Relaxed structures from a DFT study of interstitial Cu at the perfect 60° dislocation in Si (Fd-3m)

They can include metastable forms and reference structures, such as a clean host or a free molecule. Learned potentials proposed many of the starting structures, and made any amorphous part.

The defect in the dipole's cell (CuSi576, charge -1), relaxed in r2SCAN:
577
Lattice="18.2425 -18.9558 -1.0481 21.6862 18.9558 0.6063 0 0 15.3992" pbc="T T T"
Si 23.839 -0.409 -0.181
Si 25.976 0.451 -0.191
Si 17.629 -2.762 -0.057
Si 19.843 -16.198 0.011
Si 22.121 -15.392 0.023
Si 15.479 -3.599 0.009
Si 22.112 -3.561 -0.028
Si 24.323 -2.745 -0.005
Si 15.511 -15.436 0.067
Si 15.66 -13.085 0.135
Si 22.289 -13.028 0.073
Si 24.559 -12.266 0.114
Si 17.863 -12.249 0.09
Si 17.903 -9.89 0.108
Si 24.604 -9.874 0.112
Si 20.113 -9.083 0.084
Si 13.503 -6.834 0.146
Si 20.056 -6.721 0.054
Si 26.85 -6.657 0.13
Si 15.646 -5.951 0.088
Si 22.268 -5.925 0.054
Si 11.293 -3.178 0.145
Si 13.551 -9.153 0.175
Si 26.857 -9.079 0.172
Si 29.1 -5.774 0.197
Si 29.11 -3.323 0.157
Si 11.35 -9.884 0.341
Si 10.886 -0.93 0.331
Si 31.542 -2.64 0.359
Si 9.126 -6.141 0.482
Si 38.802 -0.431 0.517
Si 32.253 -0.334 0.473
Si 34.526 0.393 0.527
Si 6.909 -6.779 0.602
Si 9.136 -3.854 0.589
Si 34.979 2.725 0.729
Si 4.972 -2.737 0.756
Si 30.818 3.838 0.89
Si 33.044 6.764 0.878
Si 5.422 -0.402 0.97
Si 7.699 0.315 1.038
Si 1.141 0.421 0.976
Si 30.827 6.126 0.998
Si 8.403 2.621 1.135
Si 28.602 9.869 1.136
Si 29.076 0.897 1.186
Si 28.661 3.148 1.303
Si 10.843 3.288 1.344
Si 10.846 5.741 1.299
Si 26.456 6.8 1.312
Si 13.09 9.054 1.319
Si 26.406 9.125 1.293
Si 24.291 13.077 1.348
Si 17.68 5.908 1.433
Si 24.306 5.937 1.385
Si 13.096 6.63 1.362
Si 19.891 6.708 1.429
Si 19.835 9.071 1.4
Si 15.342 9.854 1.377
Si 22.045 9.882 1.374
Si 15.388 12.247 1.377
Si 22.086 12.241 1.395
Si 17.656 13.014 1.415
Si 24.437 15.429 1.418
Si 15.626 2.722 1.497
Si 22.319 2.745 1.535
Si 17.834 3.544 1.515
Si 24.469 3.584 1.465
Si 17.825 15.379 1.467
Si 20.101 16.189 1.477
Si 13.976 -0.46 1.676
Si 20.551 -0.414 1.729
Si 16.116 0.385 1.666
Si 22.73 0.404 1.736
Si 27.202 -0.303 1.756
Si 18.779 -15.395 1.947
Si 18.761 -3.568 1.884
Si 14.376 -2.81 1.929
Si 20.947 -2.761 1.874
Si 16.549 -16.244 1.971
Si 18.951 -13.037 2.004
Si 21.185 -12.231 1.999
Si 21.233 -9.866 2.009
Si 16.807 -9.098 2.038
Si 23.469 -9.077 2.027
Si 16.744 -6.745 2.014
Si 23.429 -6.699 1.99
Si 18.928 -5.928 1.971
Si 25.663 -5.886 2.03
Si 12.361 -3.906 2.049
Si 25.554 -3.503 1.952
Si 27.795 -2.619 2.011
Si 14.598 -12.266 2.068
Si 14.623 -9.928 2.096
Si 27.981 -9.925 2.116
Si 30.234 -6.631 2.145
Si 12.438 -6.189 2.124
Si 10.245 -9.163 2.304
Si 32.517 -5.888 2.25
Si 32.643 -3.504 2.291
Si 31.196 0.703 2.298
Si 10.231 -6.862 2.366
Si 34.982 -2.769 2.353
Si 35.518 -0.444 2.448
Si 5.859 -5.956 2.55
Si 8.115 -2.947 2.549
Si 37.777 0.38 2.46
Si 5.925 -3.627 2.648
Si 33.985 3.606 2.671
Si 10.841 -0.897 2.777
Si 31.777 2.934 2.758
Si 34.077 5.938 2.774
Si 2.182 -0.391 2.902
Si 4.466 0.418 2.939
Si 8.561 -0.664 2.959
Si 4.963 2.75 2.996
Si 29.731 6.829 2.972
Si 29.705 9.133 3.033
Si 7.304 3.471 3.062
Si 7.43 5.859 3.096
Si 27.565 6.048 3.228
Si 9.715 6.598 3.201
Si 11.967 9.896 3.226
Si 25.313 9.933 3.213
Si 12.151 2.622 3.324
Si 27.661 3.721 3.338
Si 14.288 5.872 3.308
Si 16.522 6.687 3.345
Si 23.198 6.73 3.309
Si 16.481 9.065 3.311
Si 23.139 9.085 3.288
Si 18.717 9.856 3.325
Si 18.765 12.223 3.337
Si 25.339 12.263 3.253
Si 21 13.032 3.331
Si 25.572 2.798 3.407
Si 14.398 3.49 3.386
Si 21.184 3.557 3.441
Si 21.014 5.915 3.358
Si 21.173 15.391 3.391
Si 23.411 16.23 3.371
Si 12.689 0.303 3.503
Si 19.001 2.746 3.46
Si 17.229 -0.425 3.632
Si 19.395 0.4 3.625
Si 23.938 -0.394 3.686
Si 26.103 0.491 3.687
Si 22.117 -3.554 3.82
Si 17.639 -2.767 3.799
Si 24.333 -2.741 3.845
Si 19.843 -16.194 3.862
Si 15.495 -15.437 3.903
Si 22.117 -15.384 3.873
Si 22.289 -13.022 3.922
Si 17.861 -12.251 3.937
Si 20.113 -9.082 3.932
Si 20.058 -6.718 3.9
Si 15.645 -5.957 3.944
Si 22.271 -5.921 3.901
Si 15.491 -3.603 3.854
Si 11.216 -2.998 3.858
Si 15.653 -13.082 3.973
Si 24.558 -12.26 3.961
Si 17.902 -9.891 3.956
Si 24.604 -9.871 3.961
Si 26.857 -9.077 4.021
Si 26.848 -6.652 3.976
Si 29.096 -5.767 4.039
Si 29.092 -3.317 3.995
Si 13.555 -9.184 4.054
Si 13.516 -6.873 4.05
Si 11.348 -9.907 4.197
Si 31.511 -2.648 4.201
Si 32.08 -0.316 4.239
Si 9.136 -6.093 4.319
Si 34.422 0.4 4.338
Si 6.919 -6.749 4.443
Si 9.129 -3.794 4.414
Si 38.808 -0.435 4.373
Si 4.998 -2.739 4.621
Si 34.953 2.725 4.563
Si 33.034 6.739 4.736
Si 1.126 0.428 4.822
Si 30.826 3.782 4.765
Si 5.524 -0.415 4.86
Si 30.818 6.082 4.859
Si 7.87 0.294 4.975
Si 8.435 2.628 4.995
Si 28.605 9.896 4.98
Si 26.435 6.862 5.116
Si 26.398 9.173 5.119
Si 10.857 3.295 5.202
Si 10.852 5.744 5.154
Si 24.304 5.95 5.231
Si 13.1 6.631 5.214
Si 13.091 9.054 5.171
Si 19.836 9.07 5.25
Si 15.342 9.854 5.229
Si 22.046 9.883 5.22
Si 15.389 12.244 5.23
Si 22.088 12.243 5.244
Si 24.298 13.069 5.204
Si 15.616 2.722 5.343
Si 28.736 2.977 5.294
Si 24.457 3.595 5.316
Si 17.677 5.905 5.283
Si 19.89 6.705 5.279
Si 17.656 13.01 5.266
Si 17.826 15.372 5.318
Si 24.455 15.425 5.279
Si 20.099 16.186 5.326
Si 22.311 2.754 5.38
Si 17.831 3.538 5.363
Si 13.845 -0.504 5.498
Si 16.013 0.375 5.499
Si 20.561 -0.414 5.561
Si 22.726 0.412 5.553
Si 18.767 -3.571 5.737
Si 20.95 -2.76 5.724
Si 27.266 -0.322 5.694
Si 16.536 -16.238 5.813
Si 18.773 -15.397 5.796
Si 23.426 -6.702 5.841
Si 18.937 -5.928 5.821
Si 12.29 -3.737 5.812
Si 25.55 -3.509 5.803
Si 14.379 -2.812 5.766
Si 18.947 -13.039 5.854
Si 14.616 -12.28 5.924
Si 21.183 -12.233 5.85
Si 21.23 -9.867 5.859
Si 16.813 -9.096 5.889
Si 23.467 -9.081 5.877
Si 16.753 -6.741 5.864
Si 12.39 -6.063 5.94
Si 25.66 -5.891 5.881
Si 27.797 -2.644 5.874
Si 14.641 -9.953 5.956
Si 27.981 -9.92 5.966
Si 30.232 -6.62 5.992
Si 10.249 -9.143 6.144
Si 32.515 -5.879 6.097
Si 32.641 -3.49 6.134
Si 10.223 -6.839 6.206
Si 34.978 -2.763 6.196
Si 35.469 -0.431 6.262
Si 37.753 0.387 6.295
Si 31.393 0.653 6.26
Si 5.876 -5.949 6.406
Si 8.177 -2.946 6.423
Si 29.111 0.885 6.397
Si 5.969 -3.617 6.513
Si 34.031 3.615 6.536
Si 31.84 2.938 6.632
Si 34.094 5.944 6.63
Si 2.165 -0.39 6.729
Si 4.428 0.429 6.747
Si 4.963 2.754 6.837
Si 29.724 6.854 6.81
Si 8.762 -0.721 6.916
Si 7.304 3.486 6.902
Si 7.429 5.87 6.941
Si 29.708 9.155 6.873
Si 27.516 6.183 7.042
Si 9.715 6.605 7.049
Si 27.589 3.9 7.095
Si 23.141 9.095 7.139
Si 11.965 9.902 7.076
Si 25.325 9.922 7.075
Si 25.354 12.259 7.11
Si 12.154 2.591 7.182
Si 25.57 2.815 7.246
Si 14.395 3.479 7.238
Si 14.285 5.864 7.16
Si 21.018 5.918 7.209
Si 16.519 6.682 7.195
Si 23.2 6.743 7.157
Si 16.48 9.06 7.16
Si 18.715 9.853 7.174
Si 18.763 12.219 7.187
Si 20.997 13.027 7.179
Si 21.166 15.386 7.238
Si 23.399 16.232 7.212
Si 19 2.747 7.309
Si 21.184 3.557 7.292
Si 17.225 -0.42 7.448
Si 12.752 0.276 7.428
Si 23.839 -0.398 7.523
Si 19.402 0.4 7.454
Si 25.972 0.47 7.513
Si 17.63 -2.762 7.641
Si 19.844 -16.198 7.709
Si 22.121 -15.393 7.723
Si 15.479 -3.598 7.708
Si 22.115 -3.557 7.671
Si 24.325 -2.736 7.691
Si 15.515 -15.437 7.767
Si 15.661 -13.085 7.835
Si 22.29 -13.028 7.773
Si 24.559 -12.265 7.814
Si 17.864 -12.248 7.789
Si 17.904 -9.889 7.807
Si 24.605 -9.873 7.811
Si 20.114 -9.081 7.784
Si 13.504 -6.833 7.845
Si 20.058 -6.719 7.753
Si 26.85 -6.652 7.828
Si 15.646 -5.95 7.788
Si 22.27 -5.922 7.753
Si 11.294 -3.177 7.844
Si 13.552 -9.151 7.874
Si 26.858 -9.076 7.871
Si 29.099 -5.766 7.895
Si 29.105 -3.31 7.853
Si 11.351 -9.881 8.04
Si 10.887 -0.928 8.03
Si 31.54 -2.644 8.064
Si 9.127 -6.138 8.181
Si 38.803 -0.431 8.215
Si 32.233 -0.339 8.181
Si 34.513 0.391 8.234
Si 6.909 -6.774 8.302
Si 9.137 -3.852 8.289
Si 34.983 2.723 8.429
Si 4.972 -2.737 8.455
Si 30.824 3.846 8.589
Si 33.045 6.768 8.578
Si 5.423 -0.402 8.669
Si 7.7 0.315 8.738
Si 1.143 0.42 8.673
Si 30.826 6.133 8.696
Si 8.403 2.622 8.834
Si 28.601 9.875 8.836
Si 29.063 0.93 8.903
Si 28.656 3.188 9.004
Si 10.843 3.288 9.043
Si 10.847 5.741 8.998
Si 26.441 6.833 9.014
Si 13.09 9.053 9.018
Si 26.399 9.15 8.996
Si 24.291 13.075 9.046
Si 17.68 5.909 9.132
Si 24.295 5.959 9.084
Si 13.097 6.63 9.061
Si 19.89 6.71 9.127
Si 19.835 9.072 9.099
Si 15.343 9.854 9.076
Si 22.044 9.883 9.071
Si 15.389 12.246 9.076
Si 22.086 12.242 9.093
Si 17.658 13.013 9.114
Si 24.438 15.428 9.117
Si 15.625 2.722 9.196
Si 22.31 2.753 9.235
Si 17.833 3.545 9.213
Si 24.451 3.61 9.154
Si 17.826 15.378 9.165
Si 20.102 16.188 9.176
Si 13.976 -0.459 9.375
Si 20.542 -0.413 9.429
Si 16.116 0.386 9.364
Si 22.718 0.412 9.431
Si 27.188 -0.302 9.47
Si 18.782 -15.394 9.647
Si 18.76 -3.567 9.583
Si 25.553 -3.498 9.649
Si 14.376 -2.809 9.628
Si 20.946 -2.76 9.573
Si 16.553 -16.244 9.671
Si 18.952 -13.036 9.703
Si 21.186 -12.23 9.699
Si 21.233 -9.865 9.708
Si 16.808 -9.097 9.738
Si 23.47 -9.076 9.726
Si 16.744 -6.744 9.713
Si 23.429 -6.697 9.689
Si 18.929 -5.927 9.67
Si 25.664 -5.884 9.729
Si 12.362 -3.905 9.748
Si 27.798 -2.617 9.719
Si 14.6 -12.265 9.767
Si 14.624 -9.927 9.795
Si 27.981 -9.925 9.815
Si 30.234 -6.63 9.841
Si 12.438 -6.187 9.823
Si 10.246 -9.159 10.004
Si 32.518 -5.892 9.95
Si 32.644 -3.509 9.991
Si 31.182 0.716 10.026
Si 10.231 -6.859 10.066
Si 34.983 -2.77 10.051
Si 35.525 -0.446 10.143
Si 8.115 -2.946 10.249
Si 37.782 0.379 10.159
Si 5.859 -5.954 10.251
Si 5.925 -3.625 10.348
Si 33.996 3.608 10.369
Si 10.841 -0.896 10.477
Si 31.788 2.944 10.454
Si 34.079 5.94 10.472
Si 2.185 -0.392 10.6
Si 4.467 0.417 10.638
Si 8.561 -0.663 10.659
Si 4.963 2.749 10.695
Si 29.732 6.838 10.67
Si 29.705 9.141 10.732
Si 7.305 3.47 10.761
Si 7.43 5.859 10.795
Si 27.554 6.088 10.926
Si 9.715 6.597 10.9
Si 11.966 9.895 10.924
Si 25.309 9.942 10.921
Si 12.151 2.622 11.024
Si 27.637 3.764 11.013
Si 14.289 5.872 11.007
Si 16.522 6.686 11.045
Si 23.191 6.739 11.012
Si 16.481 9.065 11.01
Si 23.135 9.092 10.99
Si 18.718 9.856 11.025
Si 18.765 12.222 11.037
Si 25.337 12.269 10.957
Si 21.001 13.03 11.03
Si 25.544 2.832 11.098
Si 14.398 3.49 11.085
Si 21.176 3.562 11.141
Si 21.009 5.92 11.059
Si 21.174 15.389 11.091
Si 23.412 16.229 11.071
Si 12.689 0.303 11.202
Si 18.995 2.747 11.16
Si 17.225 -0.425 11.332
Si 19.389 0.401 11.325
Si 23.894 -0.413 11.392
Si 26.039 0.508 11.377
Si 22.113 -3.555 11.52
Si 17.638 -2.767 11.498
Si 24.333 -2.752 11.547
Si 19.845 -16.194 11.561
Si 15.5 -15.434 11.603
Si 22.118 -15.384 11.572
Si 22.289 -13.022 11.622
Si 17.863 -12.249 11.636
Si 20.114 -9.082 11.632
Si 20.057 -6.718 11.6
Si 15.646 -5.957 11.643
Si 22.271 -5.922 11.601
Si 15.49 -3.603 11.554
Si 11.216 -2.998 11.558
Cu 28.383 0.981 11.58
Si 15.655 -13.08 11.673
Si 24.558 -12.261 11.661
Si 17.903 -9.89 11.655
Si 24.604 -9.871 11.66
Si 26.857 -9.078 11.72
Si 13.516 -6.872 11.75
Si 26.848 -6.654 11.676
Si 29.097 -5.773 11.738
Si 29.099 -3.324 11.694
Si 13.555 -9.183 11.754
Si 11.349 -9.905 11.895
Si 31.516 -2.653 11.9
Si 32.105 -0.323 11.939
Si 9.135 -6.093 12.019
Si 34.441 0.403 12.033
Si 6.919 -6.749 12.144
Si 9.128 -3.793 12.114
Si 38.814 -0.437 12.071
Si 4.997 -2.738 12.322
Si 34.961 2.727 12.262
Si 33.038 6.741 12.434
Si 1.13 0.428 12.519
Si 30.841 3.793 12.452
Si 5.524 -0.414 12.56
Si 30.82 6.091 12.557
Si 7.869 0.294 12.676
Si 8.435 2.628 12.695
Si 28.604 9.897 12.682
Si 26.431 6.865 12.827
Si 26.396 9.176 12.825
Si 28.76 2.962 12.946
Si 10.857 3.295 12.902
Si 10.852 5.744 12.853
Si 24.299 5.956 12.932
Si 13.1 6.63 12.913
Si 13.091 9.053 12.869
Si 15.343 9.852 12.928
Si 22.045 9.883 12.925
Si 15.39 12.242 12.929
Si 22.088 12.243 12.947
Si 24.297 13.071 12.909
Si 15.615 2.722 13.044
Si 24.44 3.603 13.02
Si 17.676 5.905 12.984
Si 19.888 6.707 12.982
Si 19.835 9.071 12.951
Si 17.657 13.008 12.965
Si 17.828 15.37 13.017
Si 24.454 15.426 12.981
Si 20.1 16.185 13.026
Si 22.3 2.756 13.079
Si 17.83 3.538 13.065
Si 13.844 -0.505 13.199
Si 16.012 0.374 13.2
Si 20.552 -0.416 13.262
Si 22.714 0.414 13.264
Si 18.764 -3.572 13.437
Si 20.948 -2.762 13.425
Si 27.264 -0.371 13.393
Si 16.537 -16.239 13.514
Si 18.773 -15.397 13.495
Si 21.182 -12.235 13.55
Si 23.423 -6.706 13.541
Si 18.936 -5.929 13.521
Si 12.289 -3.739 13.512
Si 25.546 -3.522 13.507
Si 14.378 -2.813 13.465
Si 18.947 -13.04 13.553
Si 14.616 -12.28 13.623
Si 21.229 -9.869 13.559
Si 16.813 -9.096 13.588
Si 23.466 -9.084 13.576
Si 16.752 -6.742 13.564
Si 12.389 -6.065 13.64
Si 25.658 -5.901 13.582
Si 27.801 -2.679 13.576
Si 14.641 -9.953 13.656
Si 27.982 -9.921 13.665
Si 30.234 -6.623 13.692
Si 10.247 -9.148 13.844
Si 32.517 -5.88 13.796
Si 32.645 -3.491 13.834
Si 10.221 -6.843 13.905
Si 34.982 -2.762 13.894
Si 31.416 0.647 13.943
Si 35.483 -0.432 13.959
Si 37.761 0.383 13.991
Si 5.876 -5.949 14.107
Si 8.176 -2.946 14.124
Si 29.137 0.842 14.11
Si 5.968 -3.617 14.213
Si 34.03 3.615 14.233
Si 31.836 2.939 14.329
Si 34.094 5.944 14.329
Si 2.164 -0.388 14.43
Si 4.427 0.43 14.448
Si 4.963 2.755 14.537
Si 29.724 6.846 14.511
Si 8.761 -0.721 14.617
Si 7.304 3.486 14.602
Si 7.429 5.87 14.64
Si 29.706 9.148 14.572
Si 27.525 6.139 14.73
Si 9.715 6.605 14.749
Si 27.585 3.844 14.787
Si 23.141 9.09 14.842
Si 11.966 9.9 14.774
Si 25.326 9.918 14.782
Si 25.354 12.257 14.814
Si 12.153 2.591 14.882
Si 25.557 2.789 14.933
Si 14.395 3.479 14.939
Si 14.285 5.864 14.86
Si 21.019 5.916 14.91
Si 16.518 6.681 14.896
Si 23.202 6.737 14.865
Si 16.479 9.06 14.861
Si 18.714 9.853 14.876
Si 18.762 12.219 14.888
Si 20.996 13.028 14.88
Si 21.165 15.386 14.939
Si 23.397 16.234 14.913
Si 19 2.746 15.011
Si 21.184 3.556 14.998
Si 17.224 -0.421 15.149
Si 12.751 0.276 15.128
Si 19.401 0.399 15.158
